Relaxed structures: P63/mmc Ru(10-10) on Pm-3m BaNbO3(100)

3 cells of Ru(10-10) on 2 of BaNbO3(100), with [0001] along [010]; the film is strained by +0.9% and −4.2% in the plane and +1.2% along its normal. The learned potential PET-MAD placed the film on the substrate, for up to three pairs of terminations. DFT then relaxed up to 6 Å on each side of the interface, with the rest of the substrate held and the rest of the film rigid, and the same atoms of each slab alone.

The interface (Ba6Nb6O18Ru30), relaxed in r2SCAN+rVV10:
60
Lattice="4.0871 0 0 0 8.1741 0 0 0 35.84" pbc="T T F"
O 2.041 2.039 6.763
Ba 0.006 4.086 6.848
O 2.041 6.126 6.763
Ba 0.006 8.173 6.848
O 0 2.042 8.776
Nb 2.043 2.041 8.777
O 2.045 4.084 8.776
O 0 6.129 8.776
Nb 2.043 6.128 8.777
O 2.045 8.171 8.776
O 2.043 2.043 10.828
O 2.043 6.13 10.828
Ba 4.085 4.083 10.862
Ba 4.085 8.17 10.862
O 4.086 2.038 12.832
O 2.042 4.084 12.825
O 4.086 6.133 12.825
O 2.042 8.173 12.803
Nb 2.042 2.036 12.933
Nb 2.042 6.134 12.93
O 2.043 1.998 14.836
O 2.043 6.167 14.824
Ba 4.086 4.091 14.994
Ba 4.086 8.173 15.043
O 2.042 4.083 16.671
O 2.044 8.155 16.789
O 4.086 2.145 16.922
O 4.086 6.013 16.915
Nb 2.042 2.118 17.219
Nb 2.042 6.109 17.236
Ru 4.083 2.696 18.983
Ru 4.083 5.474 18.983
Ru 4.083 8.17 18.997
Ru 2.04 1.339 19.815
Ru 2.04 4.082 19.765
Ru 2.04 6.83 19.823
Ru 4.084 1.365 21.316
Ru 4.084 4.084 21.283
Ru 4.084 6.804 21.319
Ru 2.04 2.729 22.106
Ru 2.04 5.439 22.109
Ru 2.04 8.173 22.154
Ru 4.084 2.717 23.686
Ru 4.084 5.451 23.689
Ru 4.084 8.171 23.712
Ru 2.04 1.36 24.491
Ru 2.04 4.085 24.491
Ru 2.04 6.809 24.491
Ru 4.083 1.358 26.073
Ru 4.083 4.082 26.073
Ru 4.083 6.807 26.073
Ru 2.04 2.72 26.857
Ru 2.04 5.445 26.857
Ru 2.04 8.17 26.857
Ru 4.083 2.719 28.398
Ru 4.083 5.444 28.398
Ru 4.083 8.168 28.398
Ru 2.037 1.357 29.105
Ru 2.037 4.082 29.105
Ru 2.037 6.806 29.105

The strained slab of P63/mmc Ru(10-10) alone (Ru30), relaxed in r2SCAN+rVV10:
30
Lattice="4.0871 0 0 0 8.1741 0 0 0 23.04" pbc="T T F"
Ru 4.086 -0.001 6.441
Ru 4.086 2.724 6.441
Ru 4.086 5.449 6.441
Ru 2.043 1.362 7.21
Ru 2.043 4.087 7.21
Ru 2.043 6.811 7.21
Ru 4.086 1.362 8.736
Ru 4.086 4.087 8.736
Ru 4.086 6.811 8.736
Ru 2.043 0 9.543
Ru 2.043 2.724 9.543
Ru 2.043 5.449 9.543
Ru 4.086 2.724 11.106
Ru 4.086 5.449 11.106
Ru 4.086 8.173 11.106
Ru 2.043 1.362 11.91
Ru 2.043 4.087 11.91
Ru 2.043 6.812 11.91
Ru 4.086 1.36 13.492
Ru 4.086 4.085 13.492
Ru 4.086 6.809 13.492
Ru 2.042 2.723 14.276
Ru 2.042 5.447 14.276
Ru 2.042 8.172 14.276
Ru 4.086 2.721 15.817
Ru 4.086 5.446 15.817
Ru 4.086 8.171 15.817
Ru 2.039 1.359 16.524
Ru 2.039 4.084 16.524
Ru 2.039 6.809 16.524

The interface (Ba6Nb6O18Ru30), relaxed in r2SCAN+rVV10:
60
Lattice="4.0871 0 0 0 8.1741 0 0 0 35.84" pbc="T T F"
O 0.001 2.045 6.628
O 2.042 4.086 6.627
O 0.001 6.132 6.628
O 2.042 8.173 6.627
Nb 2.044 2.044 6.696
Nb 2.044 6.131 6.696
O 2.045 2.043 8.633
Ba 4.085 4.085 8.59
O 2.045 6.13 8.633
Ba 4.085 8.173 8.59
O 2.046 0 10.689
O 0.002 2.044 10.69
Nb 2.045 2.043 10.695
O 2.046 4.087 10.689
O 0.002 6.131 10.69
Nb 2.045 6.13 10.695
Ba 0.002 4.086 12.74
Ba 0.002 8.173 12.733
O 2.046 2.062 12.753
O 2.045 6.108 12.754
O 0.002 2.049 14.745
O 0.002 6.122 14.747
O 2.046 8.171 14.677
Nb 2.046 2.038 14.802
O 2.046 4.084 14.794
Nb 2.046 6.132 14.802
Ba 0.002 8.172 16.701
O 2.046 1.92 16.755
Ba 0.002 4.084 16.773
O 2.046 6.24 16.758
Ru 2.046 1.414 19.047
Ru 2.046 6.681 19.037
Ru 2.046 4.043 19.314
Ru 0.002 8.13 19.928
Ru 0.002 2.647 19.964
Ru 0.002 5.445 19.962
Ru 2.046 8.131 21.414
Ru 2.046 2.67 21.512
Ru 2.046 5.419 21.508
Ru 0.002 1.292 22.266
Ru 0.002 4.046 22.283
Ru 0.002 6.795 22.264
Ru 2.046 1.315 23.843
Ru 2.046 6.773 23.842
Ru 2.046 4.044 23.856
Ru 0.002 2.682 24.643
Ru 0.002 5.407 24.643
Ru 0.002 8.131 24.643
Ru 2.045 2.68 26.224
Ru 2.045 5.404 26.224
Ru 2.045 8.129 26.224
Ru 0.002 1.318 27.008
Ru 0.002 4.043 27.008
Ru 0.002 6.767 27.008
Ru 2.046 1.316 28.549
Ru 2.046 4.041 28.549
Ru 2.046 6.766 28.549
Ru 4.086 2.679 29.257
Ru 4.086 5.404 29.257
Ru 4.086 8.129 29.257
